Relaxed structures from a DFT study of the aqueous cleavage of the Si-H bond of Si(GeH3)2F-H (a cluster model of SiGe) by F⁻; 3 further explicit waters

They can include metastable forms and fragments. Learned potentials proposed many of the starting structures.

The reactants' complex (2 F, 2 Ge, 13 H, 3 O and 1 Si atoms, charge -1, singlet), relaxed in B3LYP-D4 in a continuum of water:
21
pbc="F F F"
F -3.153 1.317 1.801
Si -1.707 0.519 1.491
Ge -2.25 -0.815 -0.415
Ge -0.19 2.332 1.138
H -1.539 -0.221 2.761
F 1.718 -0.816 -0.972
O 3.276 1.254 -0.797
O 0.752 -2.654 -2.525
O 0.463 -0.723 1.24
H -1.412 -0.387 -1.636
H -1.982 -2.312 -0.156
H -3.742 -0.66 -0.795
H 0.947 2.344 2.18
H -0.928 3.689 1.226
H 0.452 2.243 -0.261
H 0.94 -0.774 0.353
H 2.693 1.957 -0.474
H 1.509 -3.158 -2.856
H 1.149 -1.951 -1.938
H 0.325 -1.643 1.51
H 2.678 0.46 -0.876

The products' complex (2 F, 2 Ge, 13 H, 3 O and 1 Si atoms, charge -1, singlet), relaxed in B3LYP-D4 in a continuum of water:
21
pbc="F F F"
F 0.35 1.284 -0.308
Si -0.058 -0.448 -0.409
Ge -0.066 -0.222 -2.8
Ge 1.927 -1.06 0.804
H -3.134 -1.247 -2.194
F -0.492 -2.15 -0.496
O 1.206 2.515 1.951
O -1.029 1.091 2.989
O -1.465 -0.104 0.476
H -0.959 0.954 -3.274
H 1.355 0.101 -3.333
H -0.54 -1.474 -3.58
H 2.891 0.101 1.154
H 1.575 -1.751 2.148
H 2.773 -2.097 0.019
H -3.832 -1.061 -1.954
H 2.029 2.062 2.193
H 0.954 2.109 1.093
H -0.237 1.629 2.78
H -1.235 0.659 2.131
H -2.017 -0.89 0.61

An intermediate (2 F, 2 Ge, 13 H, 3 O and 1 Si atoms, charge -1, singlet), relaxed in B3LYP-D4 in a continuum of water:
21
pbc="F F F"
F -0.094 0.735 -1.016
Si 1.724 0.732 -0.494
Ge 1.368 -1.485 0.354
Ge 1.173 2.598 0.908
H 2.037 0.936 -1.932
F 3.42 0.747 -0.061
O -2.174 0.523 0.679
O -2.558 -2.116 -0.028
O -1.447 -1.173 -2.479
H 0.977 -2.492 -0.756
H 0.216 -1.528 1.386
H 2.613 -2.077 1.063
H 0.225 2.167 2.056
H 0.419 3.712 0.14
H 2.396 3.268 1.582
H -1.397 0.665 0.092
H -1.837 0.687 1.573
H -1.832 -2.616 0.375
H -2.451 -1.201 0.328
H -1.875 -1.607 -1.71
H -0.903 -0.476 -2.059
